Relaxed point defects in BaSiCuLiTe4 (I-4)

Each is one defect in a periodic cell, named by the atoms that it adds and removes. Nearby atoms may have rearranged, and its site needn't be the most stable one. Unless it was free, the lattice is the bulk crystal's, which may come from another functional.

Te in place of one Ba atom (Ba5Cu6Li6Si6Te25, charge +1, atomic moments summing to 0.6 μB), relaxed in r2SCAN:
48
Lattice="-7.4018 0 9.077 -7.4018 0 -9.077 -3.7009 -11.1027 -4.5385" pbc="T T T"
Te -9.789 -9.483 -10.424
Te -12.634 -9.71 -7.6
Te -9.505 -5.11 -7.63
Cu -14.729 -11.061 -6.906
Li -11.094 -7.421 -6.911
Cu -7.43 -3.726 -6.759
Cu -7.47 -11.098 -6.734
Te -13.691 -5.915 -6.054
Te -8.723 -8.944 -5.954
Te -6.007 -5.804 -5.978
Te -8.752 -1.629 -5.859
Ba -11.111 -3.898 -4.63
Si -7.321 -7.407 -4.512
Ba -3.653 -3.7 -4.466
Si -7.406 -0.007 -4.514
Si -14.886 -7.472 -4.447
Te -5.675 -8.766 -3.195
Te -13.217 -8.748 -3.072
Te -5.826 -1.355 -3.057
Te -16.37 -6.081 -2.977
Te -8.889 -6.078 -3.05
Li -15.032 -11.02 -2.478
Li -7.426 -3.676 -2.357
Cu -11.087 -7.363 -2.312
Li -14.725 -3.59 -2.258
Cu -3.743 -7.37 -2.206
Te -9.79 -9.513 -1.519
Te -12.5 -5.281 -1.549
Te -5.019 -5.208 -1.451
Te -9.791 -2.138 -1.533
Te -2.36 -1.991 -1.257
Si -11.241 -3.636 -0.134
Ba -7.442 -7.391 -0.048
Ba -7.405 -0.037 -0.026
Ba -14.712 -7.481 0.075
Si -3.708 -3.709 0.108
Te -12.993 -2.242 1.174
Te -9.698 -4.931 1.421
Te -5.313 -2.433 1.548
Te -12.539 -9.912 1.644
Li -3.548 -0.043 2.199
Cu -7.54 -3.668 2.262
Li -11.085 -7.422 2.469
Te -8.832 -1.517 3.066
Te -8.812 -9.2 3.238
Si -7.375 -0.015 4.471
Te -5.632 -1.337 5.691
Te -7.271 -0.2 8.591

Te in place of one Ba atom (Ba5Cu6Li6Si6Te25, charge -1, atomic moments summing to 0.7 μB), loosely relaxed in r2SCAN:
48
Lattice="-7.4018 0 9.077 -7.4018 0 -9.077 -3.7009 -11.1027 -4.5385" pbc="T T T"
Te -9.867 -9.318 -10.536
Si -11.057 -10.986 -9.105
Te -7.242 -1.983 -8.842
Te -9.807 -5.178 -7.733
Te -12.599 -9.694 -7.572
Cu -7.416 -10.916 -6.933
Cu -8.026 -3.535 -6.891
Cu -14.713 -11.035 -6.75
Li -11.188 -7.422 -6.73
Te -6.3 -5.396 -6.094
Te -8.768 -8.829 -6.012
Te -13.521 -5.856 -6.014
Te -8.976 -1.382 -5.8
Si -7.379 -7.195 -4.668
Ba -11.175 -3.791 -4.565
Si -14.82 -7.387 -4.495
Li -15.423 -10.382 -3.389
Te -5.687 -8.585 -3.393
Te -5.735 -1.253 -3.204
Te -13.147 -8.634 -3.071
Te -8.926 -6.019 -3.057
Te -16.25 -5.983 -2.959
Li -7.371 -3.605 -2.674
Li -7.325 -10.88 -2.555
Cu -3.757 -7.163 -2.323
Cu -11.076 -7.264 -2.241
Li -14.616 -3.51 -2.179
Te -9.639 -2.123 -1.629
Te -9.765 -9.482 -1.506
Te -5.208 -5.144 -1.543
Te -2.48 -2.055 -1.503
Te -12.376 -5.14 -1.365
Si -3.816 -3.663 -0.076
Si -11.063 -11.061 0.001
Ba -7.419 -7.438 -0.022
Si -10.877 -3.605 -0.028
Ba -7.407 -0.012 -0.007
Ba -14.69 -7.387 0.067
Te -9.363 -4.955 1.419
Te -12.585 -9.749 1.514
Te -5.189 -2.269 1.486
Te -12.072 -1.994 1.551
Cu -7.305 -3.588 2.257
Te -8.661 -1.55 3.121
Te -8.757 -9.084 3.264
Li -11.36 -10.172 4.056
Ba -10.972 -3.783 4.517
Te -5.67 -1.249 5.865

Te in place of one Ba atom (Ba5Cu6Li6Si6Te25, charge -3, atomic moments summing to 0.6 μB), loosely relaxed in r2SCAN:
48
Lattice="-7.4018 0 9.077 -7.4018 0 -9.077 -3.7009 -11.1027 -4.5385" pbc="T T T"
Te -9.812 -9.394 -10.357
Te -9.516 -5.06 -7.691
Te -12.607 -9.784 -7.556
Cu -14.798 -11.005 -6.855
Li -11.082 -7.397 -6.918
Cu -7.461 -11.098 -6.797
Cu -7.392 -3.75 -6.725
Te -13.441 -5.775 -6.077
Te -8.804 -8.936 -5.945
Te -6.106 -5.867 -5.938
Te -8.686 -1.67 -5.869
Si -14.798 -7.336 -4.63
Ba -11.151 -3.685 -4.56
Si -7.492 -7.361 -4.471
Si -7.372 -0.019 -4.513
Li -15.959 -10.605 -3.641
Te -13.245 -8.686 -3.195
Te -5.922 -8.744 -3.096
Te -16.363 -6.125 -3.068
Te -5.815 -1.378 -3.066
Te -9.053 -6.001 -3.036
Cu -3.779 -7.425 -2.356
Cu -11.273 -7.26 -2.25
Li -7.472 -3.688 -2.237
Te -2.463 -2.237 -1.576
Te -9.942 -9.413 -1.492
Te -5.134 -5.348 -1.455
Te -12.512 -5.114 -1.433
Te -9.82 -2.083 -1.432
Li -14.31 -2.604 -1.041
Ba -7.453 -7.567 -0.056
Si -3.741 -3.763 -0.082
Si -11.148 -11.064 -0.033
Ba -14.695 -7.406 0.008
Si -11.027 -3.732 0.078
Te -14.696 -0.192 0.052
Ba -7.416 -0.038 0.063
Li -2.462 -0.498 0.785
Te -9.295 -4.995 1.363
Te -5.116 -2.278 1.416
Te -12.751 -9.832 1.47
Te -12.543 -2.521 1.647
Cu -7.284 -3.511 2.179
Te -8.705 -8.895 3.006
Te -8.743 -1.563 3.08
Li -11.474 -8.756 3.816
Ba -11.019 -3.802 4.519
Te -5.691 -1.219 5.777

Te in place of one Cu atom (Ba6Cu5Li6Si6Te25, charge +1), relaxed in r2SCAN:
48
Lattice="-7.4018 0 9.077 -7.4018 0 -9.077 -3.7009 -11.1027 -4.5385" pbc="T T T"
Te -9.517 -9.853 -10.784
Si -11.087 -11.095 -9.166
Ba -7.399 -7.469 -9.063
Te -12.598 -9.703 -7.702
Te -9.596 -5.115 -7.689
Cu -7.371 -11.067 -6.794
Cu -14.768 -10.956 -6.827
Cu -7.463 -3.804 -6.828
Li -11.093 -7.421 -6.744
Te -8.742 -8.962 -5.956
Te -13.451 -5.88 -5.98
Te -8.748 -1.624 -5.99
Te -6.048 -5.892 -5.932
Si -14.781 -7.397 -4.487
Si -7.426 -7.416 -4.485
Ba -11.155 -3.755 -4.521
Te -13.218 -8.764 -3.073
Te -5.802 -1.234 -3.147
Te -8.943 -6.041 -3.046
Te -6.174 -8.984 -2.901
Te -16.024 -5.8 -2.936
Li -7.565 -3.43 -2.599
Cu -11.088 -7.391 -2.31
Te -3.685 -7.413 -2.306
Li -14.545 -3.487 -1.941
Te -5.352 -4.964 -1.539
Te -2.369 -2.159 -1.489
Te -9.806 -9.527 -1.426
Te -12.403 -5.305 -1.42
Te -9.804 -2.064 -1.422
Si -11.131 -11.094 0.011
Si -11.089 -3.719 0
Si -3.726 -3.706 -0.044
Ba -7.355 -0.013 -0.007
Ba -0.094 0 -0.028
Ba -7.464 -7.363 0.055
Te -12.742 -2.454 1.401
Te -12.65 -9.75 1.493
Te -9.539 -5.013 1.503
Te -5.26 -2.404 1.456
Li -10.894 -0.269 1.843
Li -11.106 -7.38 2.223
Cu -7.367 -3.745 2.28
Li -3.906 -0.206 2.674
Te -8.704 -1.613 3.112
Te -8.78 -8.919 3.16
Ba -11.113 -3.687 4.524
Te -5.763 -1.246 5.973

Te in place of one Si atom (Ba6Cu6Li6Si5Te25, charge +2), loosely relaxed in r2SCAN:
48
Lattice="-7.4018 0 9.077 -7.4018 0 -9.077 -3.7009 -11.1027 -4.5385" pbc="T T T"
Te -9.765 -9.278 -10.757
Ba -7.39 -7.425 -9.014
Te -9.516 -4.955 -7.665
Te -12.996 -9.796 -7.385
Cu -7.248 -3.853 -6.991
Cu -7.204 -10.857 -6.729
Li -11.249 -7.39 -6.602
Te -8.761 -1.896 -6.209
Te -8.815 -8.907 -5.991
Te -6.022 -5.906 -6.019
Te -13.515 -5.77 -5.963
Si -7.446 -7.379 -4.554
Si -14.725 -7.428 -4.522
Ba -11.168 -3.718 -4.468
Te -7.43 -0.014 -4.55
Te -5.874 -8.753 -3.142
Te -13.147 -8.712 -3.061
Te -16.356 -6.156 -3.054
Te -8.93 -6.004 -3.087
Te -5.454 -1.289 -2.923
Li -14.771 -11.032 -2.393
Cu -3.835 -7.275 -2.438
Cu -10.995 -7.396 -2.259
Li -14.762 -3.812 -2.206
Li -7.353 -3.696 -2.215
Cu -11.323 -0.17 -2.137
Te -9.748 -2.168 -1.456
Te -2.476 -2.112 -1.541
Te -9.716 -9.593 -1.43
Te -12.42 -5.32 -1.406
Te -5.088 -5.254 -1.446
Ba -7.419 -7.376 -0.078
Si -11.081 -3.725 -0.006
Si -3.763 -3.668 -0.016
Ba -7.408 -0.03 0.051
Te -9.506 -5.039 1.445
Te -12.613 -2.346 1.432
Te -12.519 -9.647 1.493
Te -5.29 -2.381 1.494
Li -11.041 -7.338 2.167
Li -3.731 -0.054 2.163
Cu -7.483 -3.607 2.284
Te -8.659 -8.984 3.07
Te -8.819 -1.515 3.126
Ba -11.062 -3.8 4.472
Si -7.406 -0.009 4.548
Te -5.958 -1.452 6.033
Ba -7.422 -0.024 9.014

Te in place of one Si atom (Ba6Cu6Li6Si5Te25, charge +1, atomic moments summing to 0.7 μB), loosely relaxed in r2SCAN:
48
Lattice="-7.4018 0 9.077 -7.4018 0 -9.077 -3.7009 -11.1027 -4.5385" pbc="T T T"
Te -9.666 -9.369 -10.823
Te -11.141 -11.097 -9.083
Te -9.565 -5.104 -7.671
Te -12.879 -9.677 -7.289
Cu -7.384 -3.844 -6.981
Cu -7.236 -11.027 -6.694
Li -11.174 -7.395 -6.654
Te -8.844 -1.793 -6.26
Te -8.753 -8.98 -5.952
Te -6.038 -5.865 -6.007
Te -13.503 -5.78 -5.992
Si -14.772 -7.382 -4.54
Si -7.407 -7.394 -4.545
Ba -11.142 -3.741 -4.509
Te -13.192 -8.707 -3.097
Te -5.817 -8.721 -3.109
Te -16.306 -6.028 -3.069
Te -8.93 -6.04 -3.081
Te -5.597 -1.383 -2.851
Li -14.774 -11.074 -2.431
Cu -3.7 -7.281 -2.417
Cu -11.037 -7.404 -2.285
Li -14.753 -3.742 -2.207
Li -7.372 -3.698 -2.205
Cu -11.287 -0.01 -2.133
Te -5.072 -5.286 -1.452
Te -2.357 -2.187 -1.461
Te -9.793 -2.119 -1.453
Te -9.733 -9.562 -1.442
Te -12.426 -5.31 -1.438
Ba -14.791 -7.427 0.012
Ba -7.42 -7.406 -0.019
Si -11.105 -3.717 -0.016
Si -3.737 -3.727 -0.01
Ba -7.402 -0.03 0.062
Te -9.518 -5.017 1.438
Te -12.664 -2.385 1.44
Te -12.575 -9.719 1.492
Te -5.263 -2.387 1.469
Li -3.718 -0.025 2.134
Li -11.091 -7.343 2.209
Cu -7.454 -3.622 2.26
Te -8.793 -8.907 3.114
Te -8.797 -1.537 3.114
Ba -11.094 -3.754 4.494
Si -7.404 -0.003 4.535
Te -5.887 -1.382 6.003
Ba -7.423 -0.021 9.019

Li in place of one Te atom (Ba6Cu6Li7Si6Te23, charge +1), loosely relaxed in r2SCAN:
48
Lattice="-7.4018 0 9.077 -7.4018 0 -9.077 -3.7009 -11.1027 -4.5385" pbc="T T T"
Ba -11.065 -11.09 -13.48
Te -9.789 -9.409 -10.473
Ba -7.397 -7.243 -9.068
Si -11.016 -11.004 -8.973
Li -11.623 -6.887 -7.751
Te -12.61 -9.643 -7.56
Te -9.557 -4.93 -7.562
Cu -14.771 -11.017 -6.857
Cu -7.303 -3.755 -6.668
Te -6.156 -6.001 -5.976
Te -13.604 -5.711 -6.018
Li -7.42 -10.411 -5.818
Te -8.604 -1.617 -5.764
Si -7.656 -7.801 -4.825
Si -14.881 -7.337 -4.58
Ba -11.244 -10.976 -4.534
Ba -3.919 -3.872 -4.522
Ba -11.151 -3.751 -4.518
Cu -3.024 -0.711 -3.517
Te -9.013 -6.224 -3.279
Te -5.936 -8.816 -3.116
Te -13.319 -8.638 -3.084
Te -5.585 -0.998 -2.905
Li -14.81 -3.745 -2.352
Cu -3.843 -7.396 -2.301
Cu -11.149 -7.337 -2.339
Li -7.597 -3.885 -2.278
Li -14.897 -10.971 -2.178
Te -9.924 -9.559 -1.473
Te -12.447 -5.196 -1.466
Te -9.774 -2.091 -1.486
Te -2.276 -2.197 -1.423
Te -5.124 -5.286 -1.333
Ba -7.617 -7.448 -0.093
Si -11.128 -3.63 -0.001
Si -3.766 -3.64 0.049
Si -11.164 -11.051 0.122
Te -9.523 -4.923 1.429
Te -12.638 -2.341 1.541
Te -5.298 -2.201 1.494
Te -12.672 -9.617 1.565
Li -11.071 -7.252 2.342
Cu -7.495 -3.477 2.319
Li -3.604 -0.017 2.593
Te -8.785 -8.942 3.073
Te -8.991 -1.472 3.348
Te -9.047 -6.047 5.987
Te -5.849 -1.282 6.04

Li in place of one Te atom (Ba6Cu6Li7Si6Te23, charge +3), loosely relaxed in r2SCAN:
48
Lattice="-7.4018 0 9.077 -7.4018 0 -9.077 -3.7009 -11.1027 -4.5385" pbc="T T T"
Te -9.795 -9.456 -10.533
Si -11.032 -10.994 -8.984
Te -9.529 -4.956 -7.631
Te -12.548 -9.643 -7.493
Li -11.561 -6.935 -7.534
Cu -14.772 -10.943 -6.859
Cu -7.442 -3.575 -6.787
Te -6.251 -5.862 -6.077
Te -13.579 -5.704 -5.986
Li -7.285 -10.932 -5.753
Te -8.698 -1.498 -5.833
Si -14.89 -7.343 -4.6
Ba -3.873 -3.869 -4.561
Ba -11.105 -3.716 -4.584
Ba -11.283 -11.088 -4.478
Si -7.157 -7.037 -4.149
Cu -3.043 -0.756 -3.615
Te -5.92 -8.837 -3.085
Te -13.386 -8.73 -3.137
Te -9.079 -6.126 -2.982
Te -5.595 -1.056 -2.977
Li -14.747 -3.733 -2.513
Li -14.912 -11.045 -2.208
Cu -3.73 -7.375 -2.222
Cu -11.379 -7.469 -2.098
Li -7.517 -3.746 -2.026
Te -12.454 -5.21 -1.514
Te -2.225 -2.26 -1.505
Te -9.825 -2.064 -1.523
Te -9.935 -9.518 -1.411
Te -5.106 -5.306 -1.357
Ba -14.822 -7.297 -0.156
Si -3.727 -3.667 -0.013
Si -11.117 -3.649 -0.041
Si -11.203 -11.036 0.135
Ba -7.526 -7.475 0.076
Ba -14.715 -0.06 0.051
Te -9.504 -4.917 1.399
Te -5.261 -2.235 1.429
Te -12.642 -2.381 1.508
Te -12.758 -9.636 1.591
Li -11.033 -7.292 2.166
Cu -7.457 -3.499 2.283
Li -3.833 -0.098 2.844
Te -8.823 -8.922 3.061
Te -8.953 -1.488 3.309
Te -9.019 -6.026 5.958
Te -5.803 -1.253 5.971

Li in place of one Te atom (Ba6Cu6Li7Si6Te23, charge +2, atomic moments summing to 0.6 μB), loosely relaxed in r2SCAN:
48
Lattice="-7.4018 0 9.077 -7.4018 0 -9.077 -3.7009 -11.1027 -4.5385" pbc="T T T"
Te -9.777 -9.418 -10.518
Si -11.038 -10.989 -9
Ba -7.337 -0.045 -8.99
Te -12.599 -9.629 -7.558
Li -11.634 -6.876 -7.62
Te -9.548 -4.946 -7.586
Cu -14.769 -10.98 -6.836
Cu -7.341 -3.739 -6.666
Te -6.165 -5.996 -6.007
Te -13.622 -5.694 -5.977
Li -7.332 -10.576 -5.766
Te -8.634 -1.607 -5.772
Si -7.494 -7.699 -4.628
Si -14.882 -7.341 -4.553
Ba -11.254 -11.016 -4.522
Ba -3.906 -3.861 -4.529
Ba -11.139 -3.745 -4.534
Cu -3.028 -0.696 -3.572
Te -9.032 -6.226 -3.22
Te -13.316 -8.655 -3.082
Te -5.844 -8.817 -3.019
Te -5.585 -0.964 -2.948
Li -14.766 -3.698 -2.366
Cu -11.168 -7.356 -2.283
Li -14.865 -11.002 -2.217
Cu -3.745 -7.34 -2.229
Li -7.61 -3.845 -2.216
Te -9.912 -9.563 -1.473
Te -12.448 -5.207 -1.458
Te -9.797 -2.073 -1.48
Te -2.297 -2.18 -1.447
Te -5.143 -5.29 -1.328
Ba -14.795 -7.256 -0.051
Ba -7.619 -7.451 -0.03
Si -11.125 -3.64 -0.001
Si -3.754 -3.646 0.036
Si -11.164 -11.05 0.115
Te -9.521 -4.921 1.432
Te -5.299 -2.219 1.468
Te -12.667 -9.621 1.574
Te -12.644 -2.38 1.555
Li -11.057 -7.257 2.289
Cu -7.497 -3.472 2.315
Li -3.662 -0.061 2.704
Te -8.799 -8.935 3.105
Te -8.979 -1.477 3.336
Te -9.016 -6.001 6.012
Te -5.822 -1.261 6.019

Li in place of one Ba atom (Ba5Cu6Li7Si6Te24, charge -1), relaxed in r2SCAN:
48
Lattice="-7.4018 0 9.077 -7.4018 0 -9.077 -3.7009 -11.1027 -4.5385" pbc="T T T"
Te -9.783 -9.504 -10.445
Ba -7.393 -7.425 -9.057
Si -11.104 -11.101 -9.047
Te -12.641 -9.758 -7.562
Te -9.519 -5.029 -7.623
Li -11.081 -7.397 -6.871
Cu -14.797 -11.079 -6.82
Cu -7.411 -11.078 -6.809
Cu -7.383 -3.675 -6.767
Te -8.731 -8.953 -5.96
Te -13.517 -5.866 -6.012
Te -6.045 -5.833 -5.978
Te -8.739 -1.605 -5.878
Si -14.862 -7.43 -4.545
Si -7.321 -7.444 -4.505
Ba -11.139 -3.751 -4.529
Ba -3.708 -3.668 -4.546
Te -5.68 -8.834 -3.205
Te -13.243 -8.729 -3.106
Te -8.892 -6.08 -3.058
Te -5.833 -1.328 -3.042
Li -14.974 -11.061 -2.452
Cu -11.091 -7.379 -2.299
Li -7.411 -3.68 -2.306
Cu -3.726 -7.384 -2.242
Li -14.809 -3.644 -2.167
Te -9.753 -9.553 -1.526
Te -12.458 -5.278 -1.449
Te -5.03 -5.239 -1.439
Te -9.794 -2.155 -1.449
Te -2.297 -2.045 -1.368
Ba -7.399 -7.449 -0.023
Si -11.175 -3.677 0.024
Si -3.668 -3.665 -0.002
Ba -7.409 -0.019 -0.003
Te -12.8 -2.269 1.329
Te -9.574 -5.045 1.441
Te -12.622 -9.796 1.452
Te -5.248 -2.366 1.475
Li -3.523 -0.042 2.091
Cu -7.432 -3.69 2.231
Li -11.101 -7.46 2.393
Te -8.775 -1.545 3.024
Te -8.83 -9.053 3.172
Si -7.401 -0.004 4.469
Te -5.836 -1.315 5.945
Te -8.964 -6.049 6.01
Li -7.377 -0.014 8.199

Li in place of one Si atom (Ba6Cu6Li7Si5Te24, charge -3), loosely relaxed in r2SCAN:
48
Lattice="-7.4018 0 9.077 -7.4018 0 -9.077 -3.7009 -11.1027 -4.5385" pbc="T T T"
Te -9.606 -9.58 -10.643
Ba -7.404 -0.019 -8.882
Te -9.617 -5.235 -7.626
Te -12.677 -9.672 -7.5
Cu -14.835 -10.886 -6.791
Li -11.184 -7.504 -6.834
Cu -7.585 -3.685 -6.8
Te -8.881 -1.579 -6.076
Te -8.649 -9.021 -5.984
Te -13.494 -5.759 -6.011
Te -6.089 -5.79 -5.969
Si -14.823 -7.332 -4.566
Ba -11.037 -3.675 -4.637
Si -7.37 -7.412 -4.524
Li -7.393 -0.021 -4.522
Ba -3.75 -3.614 -4.447
Te -13.187 -8.687 -3.191
Te -8.92 -6.043 -3.064
Te -5.802 -8.687 -3.021
Te -5.823 -1.462 -2.926
Li -14.832 -11.029 -2.376
Cu -11.085 -7.351 -2.363
Li -14.684 -3.655 -2.295
Li -7.307 -3.667 -2.251
Cu -3.483 -7.438 -2.233
Cu -3.69 -0.188 -2.208
Te -9.781 -9.534 -1.515
Te -12.459 -5.276 -1.451
Te -9.869 -2.095 -1.484
Te -4.992 -5.377 -1.449
Te -2.216 -2.272 -1.364
Ba -7.413 -0.015 -0.169
Ba -14.85 -7.496 -0.114
Si -11.11 -11.088 -0.033
Si -3.698 -3.79 0.01
Si -11.136 -3.689 -0.009
Ba -7.396 -7.488 0.101
Te -9.556 -5.037 1.415
Te -5.29 -2.395 1.398
Te -12.675 -9.813 1.474
Te -12.686 -2.423 1.51
Cu -7.46 -3.656 2.206
Li -3.653 -0.089 2.223
Li -11.205 -7.348 2.309
Te -8.774 -1.535 3.051
Te -8.925 -8.838 3.163
Te -5.786 -1.273 5.946
Te -8.842 -5.896 5.986

Li in place of one Si atom (Ba6Cu6Li7Si5Te24, charge -2, atomic moments summing to 0.7 μB), relaxed in r2SCAN:
48
Lattice="-7.4018 0 9.077 -7.4018 0 -9.077 -3.7009 -11.1027 -4.5385" pbc="T T T"
Te -9.621 -9.549 -10.7
Ba -7.411 -0.005 -8.949
Te -12.706 -9.707 -7.565
Te -9.615 -5.258 -7.617
Cu -14.864 -10.885 -6.801
Li -11.238 -7.534 -6.789
Cu -7.564 -3.8 -6.801
Te -8.856 -1.659 -6.133
Te -8.625 -9.007 -5.966
Te -13.523 -5.762 -5.972
Te -6.043 -5.833 -5.951
Ba -11.069 -3.691 -4.583
Li -7.384 -0.022 -4.58
Si -14.829 -7.358 -4.539
Si -7.364 -7.408 -4.489
Ba -3.719 -3.599 -4.459
Te -13.157 -8.687 -3.192
Te -5.795 -8.697 -2.99
Te -8.895 -6.011 -3.042
Te -5.782 -1.423 -2.978
Li -14.81 -11.015 -2.425
Cu -11.062 -7.328 -2.344
Li -14.685 -3.65 -2.29
Li -7.341 -3.59 -2.273
Cu -3.512 -7.382 -2.203
Cu -3.664 -0.17 -2.191
Te -9.769 -9.521 -1.517
Te -9.904 -2.079 -1.46
Te -12.46 -5.27 -1.448
Te -5.008 -5.326 -1.433
Te -2.212 -2.251 -1.356
Ba -7.398 -0.014 -0.18
Si -11.107 -11.084 -0.054
Ba -14.826 -7.52 -0.077
Si -3.68 -3.764 0.024
Si -11.153 -3.693 0.013
Ba -7.4 -7.468 0.098
Te -9.572 -5.043 1.433
Te -5.296 -2.41 1.409
Te -12.662 -9.812 1.461
Te -12.712 -2.422 1.524
Li -11.179 -7.374 2.239
Cu -7.482 -3.663 2.224
Li -3.679 -0.116 2.25
Te -8.772 -1.515 3.018
Te -8.916 -8.847 3.166
Te -5.799 -1.276 5.933
Te -8.861 -5.914 6.02

Ba in place of one Te atom (Ba7Cu6Li6Si6Te23, charge +2), loosely relaxed in r2SCAN:
48
Lattice="-7.4018 0 9.077 -7.4018 0 -9.077 -3.7009 -11.1027 -4.5385" pbc="T T T"
Te -9.607 -9.489 -10.34
Si -11.015 -11.084 -8.953
Li -11.819 -6.673 -7.935
Te -12.518 -9.636 -7.483
Te -9.432 -5.149 -7.548
Cu -14.806 -11.03 -6.829
Ba -9.159 -8.889 -6.836
Cu -7.27 -3.818 -6.621
Te -6.135 -6.099 -5.968
Te -13.593 -5.719 -6.014
Te -8.574 -1.603 -5.849
Si -14.871 -7.415 -4.655
Ba -11.016 -3.748 -4.593
Ba -3.905 -3.836 -4.549
Si -7.488 -7.74 -4.426
Te -13.21 -8.668 -3.233
Te -8.873 -6.089 -3.051
Te -5.793 -8.829 -2.857
Li -14.72 -3.795 -2.826
Te -5.769 -1.269 -2.775
Cu -3.327 -0.635 -2.566
Cu -11.102 -7.272 -2.36
Li -14.816 -11.081 -2.276
Cu -3.66 -7.467 -2.172
Li -7.51 -3.806 -2.033
Te -12.365 -5.059 -1.676
Te -9.789 -2.052 -1.518
Te -9.999 -9.511 -1.43
Te -2.079 -2.492 -1.441
Te -5.045 -5.387 -1.312
Ba -14.49 -7.107 -0.335
Ba -7.626 -7.478 -0.007
Si -3.623 -3.804 0.048
Si -11.13 -3.595 -0.044
Ba -0.058 -0.037 0.025
Ba -7.581 -0.229 0.301
Te -9.559 -4.944 1.378
Te -12.887 -9.758 1.53
Te -12.703 -2.356 1.463
Te -5.119 -2.36 1.503
Cu -7.428 -3.559 2.243
Li -11.086 -7.346 2.347
Li -3.663 -0.007 2.514
Te -8.811 -9.011 3.032
Te -8.89 -1.636 3.223
Si -7.562 0 4.602
Te -9.032 -6.123 5.893
Te -5.856 -1.284 5.926

Ba in place of one Te atom (Ba7Cu6Li6Si6Te23, charge +3, atomic moments summing to 0.5 μB), loosely relaxed in r2SCAN:
48
Lattice="-7.4018 0 9.077 -7.4018 0 -9.077 -3.7009 -11.1027 -4.5385" pbc="T T T"
Te -9.603 -9.46 -10.26
Si -11.023 -11.05 -8.888
Li -11.828 -6.702 -7.951
Te -9.43 -5.129 -7.611
Te -12.505 -9.592 -7.43
Cu -14.775 -10.991 -6.818
Cu -7.339 -3.752 -6.67
Ba -9.119 -8.806 -6.637
Te -6.139 -6.051 -6.036
Te -13.591 -5.745 -6.01
Te -8.578 -1.539 -5.827
Ba -11.017 -3.727 -4.652
Si -14.886 -7.426 -4.648
Ba -3.932 -3.815 -4.543
Si -7.205 -7.538 -4.28
Te -13.279 -8.739 -3.228
Te -8.98 -6.202 -3.125
Li -14.688 -3.783 -2.896
Te -5.697 -8.855 -2.817
Te -5.773 -1.218 -2.733
Cu -3.328 -0.571 -2.586
Cu -11.201 -7.402 -2.334
Cu -3.566 -7.433 -2.103
Li -7.586 -3.86 -2.043
Te -12.318 -5.101 -1.739
Te -9.818 -2.088 -1.589
Te -9.968 -9.552 -1.457
Te -2.104 -2.491 -1.516
Te -5.063 -5.395 -1.331
Ba -14.49 -7.069 -0.396
Si -11.132 -3.625 -0.081
Ba -7.663 -7.494 0.045
Si -3.635 -3.789 0
Ba -0.074 -0.095 -0.037
Ba -7.645 -0.288 0.296
Te -9.551 -4.938 1.366
Te -12.715 -2.388 1.44
Te -12.849 -9.732 1.513
Te -5.137 -2.376 1.467
Cu -7.412 -3.575 2.239
Li -11.064 -7.364 2.317
Li -11.134 -0.013 2.313
Li -3.728 -0.061 2.62
Te -8.839 -9.017 3.059
Te -8.884 -1.669 3.265
Si -7.541 -0.009 4.596
Te -9.016 -6.078 5.875
Te -5.821 -1.279 5.913

Ba in place of one Li atom (Ba7Cu6Li5Si6Te24, charge +1), relaxed in r2SCAN:
48
Lattice="-7.4018 0 9.077 -7.4018 0 -9.077 -3.7009 -11.1027 -4.5385" pbc="T T T"
Te -9.757 -9.532 -10.492
Ba -7.394 -7.423 -9.062
Te -12.729 -9.88 -7.647
Te -9.441 -4.963 -7.64
Cu -7.316 -3.675 -6.801
Te -6.056 -5.885 -6.004
Te -8.684 -1.579 -5.982
Te -8.454 -9.323 -5.895
Ba -11.12 -7.39 -5.908
Si -14.891 -7.319 -4.552
Ba -3.733 -11.098 -4.531
Si -7.334 -7.498 -4.545
Ba -11.128 -3.523 -4.499
Si -7.354 -0.034 -4.522
Te -13.186 -8.688 -3.243
Te -8.998 -6.097 -3.224
Te -5.777 -1.361 -3.065
Te -5.8 -8.731 -2.985
Te -16.419 -6.107 -2.983
Li -14.866 -11.029 -2.416
Li -14.789 -3.798 -2.365
Li -7.403 -3.706 -2.375
Cu -3.453 -0.229 -2.389
Li -7.36 -11.087 -2.323
Cu -11.093 -7.391 -2.283
Cu -11.178 -0.052 -2.306
Cu -3.729 -7.39 -2.189
Te -9.75 -9.56 -1.537
Te -12.47 -5.283 -1.504
Te -2.252 -2.275 -1.469
Te -9.806 -2.168 -1.483
Te -5.079 -5.267 -1.404
Si -11.099 -11.057 -0.051
Ba -7.445 -7.419 0.009
Si -11.162 -3.721 -0.045
Si -3.702 -3.715 0.003
Ba -7.416 -0.197 0.012
Te -12.602 -9.73 1.426
Te -9.56 -5.005 1.381
Te -12.649 -2.348 1.437
Te -5.22 -2.358 1.498
Cu -7.603 -3.39 2.122
Li -11.076 -7.392 2.28
Te -8.738 -8.953 3.075
Te -8.892 -1.41 3.078
Te -6.393 -5.465 3.186
Ba -11.091 -3.74 4.527
Te -5.915 -1.323 5.989
